Relaxed structures: F-43m ScNiSb(110) on Fd-3m C(110)

1 cell of ScNiSb(110) on 3 of C(110), with [1-10] along [1-1-2]; the film is strained by +1.6% and +1.6% in the plane and −1.0% along its normal. The learned potential PET-MAD placed the film on the substrate, for up to three pairs of terminations. DFT then relaxed up to 6 Å on each side of the interface, with the rest of the substrate held and the rest of the film rigid, and the same atoms of each slab alone.

The interface (66 C, 6 H, 11 Ni, 11 Sb and 11 Sc atoms), relaxed in r2SCAN+rVV10:
105
Lattice="2.5165 3.5588 0 -5.0329 3.5588 0 0 0 50.4" pbc="T T F"
H -0.001 1.197 6.915
H -3.775 3.25 6.915
H -1.259 3.25 6.915
H 1.258 3.25 6.915
H -2.518 4.755 6.915
H -0.001 4.755 6.915
C -2.517 1.797 7.826
C 0 1.797 7.826
C -1.258 2.65 7.826
C 1.258 2.65 7.826
C -2.517 5.356 7.826
C -1.258 6.209 7.826
C 0 0.886 9.055
C -3.775 3.561 9.054
C -1.259 3.561 9.054
C 1.258 3.561 9.054
C -2.517 4.444 9.055
C 0 4.444 9.055
C 0 1.778 10.311
C -1.259 2.669 10.31
C 1.258 2.669 10.31
C -2.516 5.337 10.311
C 0 5.337 10.311
C -1.259 6.228 10.31
C 0 0.89 11.565
C -3.775 3.559 11.565
C -1.258 3.559 11.565
C 1.258 3.559 11.565
C -2.517 4.449 11.565
C 0 4.449 11.565
C -2.516 1.779 12.823
C 0 1.779 12.823
C -3.775 2.669 12.823
C -1.258 2.669 12.823
C 1.258 2.669 12.823
C -2.517 5.338 12.823
C 0 0.89 14.081
C -3.775 3.559 14.081
C -1.258 3.559 14.081
C 1.258 3.559 14.081
C -2.517 4.449 14.081
C 0 4.449 14.081
C -2.516 1.779 15.339
C 0 1.779 15.339
C -3.775 2.669 15.339
C -1.258 2.669 15.339
C 1.258 2.669 15.339
C -2.517 5.338 15.339
C 0 0.89 16.598
C -3.775 3.559 16.598
C -1.258 3.559 16.598
C 1.258 3.559 16.598
C -2.517 4.449 16.598
C 0 4.449 16.598
C -0.001 1.783 17.858
C -3.779 2.673 17.853
C -1.261 2.66 17.854
C 1.261 2.669 17.869
C -2.517 5.345 17.851
C 0 5.33 17.85
C -0.006 0.907 19.137
C -1.27 3.546 19.11
C -3.778 3.591 19.115
C 1.274 3.562 19.139
C -2.515 4.44 19.115
C -0.002 4.421 19.115
C -0.053 5.329 20.328
C -2.507 5.389 20.3
C -1.267 6.197 20.289
C 0.017 1.839 20.375
C 1.28 2.627 20.445
C -1.263 2.66 20.382
Ni -1.338 4.224 21.779
Sc -1.182 1.055 22.04
Sb -3.59 3.244 22.37
Sb 0.066 3.107 24.269
Sc -2.391 4.983 24.342
Ni 0.086 0.481 24.351
Sc -1.168 1.373 26.417
Sb -3.656 3.164 26.441
Ni -1.157 4.05 26.422
Ni 0.102 0.491 28.546
Sb 0.113 3.153 28.544
Sc -2.414 4.939 28.546
Sc -1.156 1.381 30.669
Sb -3.662 3.153 30.668
Ni -1.156 4.05 30.669
Ni 0.102 0.491 32.793
Sb 0.113 3.153 32.791
Sc -2.414 4.939 32.793
Sc -1.156 1.381 34.916
Sb -3.662 3.153 34.915
Ni -1.156 4.05 34.916
Ni 0.102 0.491 37.04
Sb 0.113 3.153 37.038
Sc -2.414 4.939 37.04
Sc -1.156 1.382 39.144
Sb -3.663 3.153 39.144
Ni -1.158 4.048 39.141
Ni 0.095 0.494 41.245
Sb 0.12 3.148 41.255
Sc -2.42 4.944 41.288
Ni -1.23 4.098 43.212
Sc -1.19 1.405 43.301
Sb -3.673 3.157 43.505

The strained slab of F-43m ScNiSb(110) alone (11 Ni, 11 Sb and 11 Sc atoms), relaxed in r2SCAN+rVV10:
33
Lattice="2.5165 3.5588 0 -5.0329 3.5588 0 0 0 34.56" pbc="T T F"
Sb -3.683 3.186 6.571
Sc -1.192 1.425 6.763
Ni -1.186 4.089 6.87
Ni 0.076 0.529 8.809
Sb 0.142 3.151 8.803
Sc -2.404 4.951 8.774
Sc -1.152 1.397 10.918
Sb -3.65 3.164 10.911
Ni -1.134 4.053 10.924
Ni 0.119 0.499 13.034
Sb 0.13 3.161 13.033
Sc -2.397 4.947 13.034
Sc -1.139 1.388 15.158
Sb -3.645 3.161 15.156
Ni -1.139 4.057 15.158
Ni 0.119 0.499 17.281
Sb 0.13 3.161 17.28
Sc -2.397 4.947 17.281
Sc -1.139 1.388 19.405
Sb -3.645 3.161 19.403
Ni -1.139 4.057 19.405
Ni 0.119 0.499 21.528
Sb 0.13 3.161 21.527
Sc -2.397 4.947 21.528
Sc -1.139 1.39 23.632
Sb -3.645 3.16 23.632
Ni -1.141 4.055 23.629
Ni 0.112 0.501 25.733
Sb 0.137 3.155 25.744
Sc -2.403 4.951 25.777
Ni -1.213 4.105 27.701
Sc -1.173 1.413 27.789
Sb -3.656 3.165 27.993
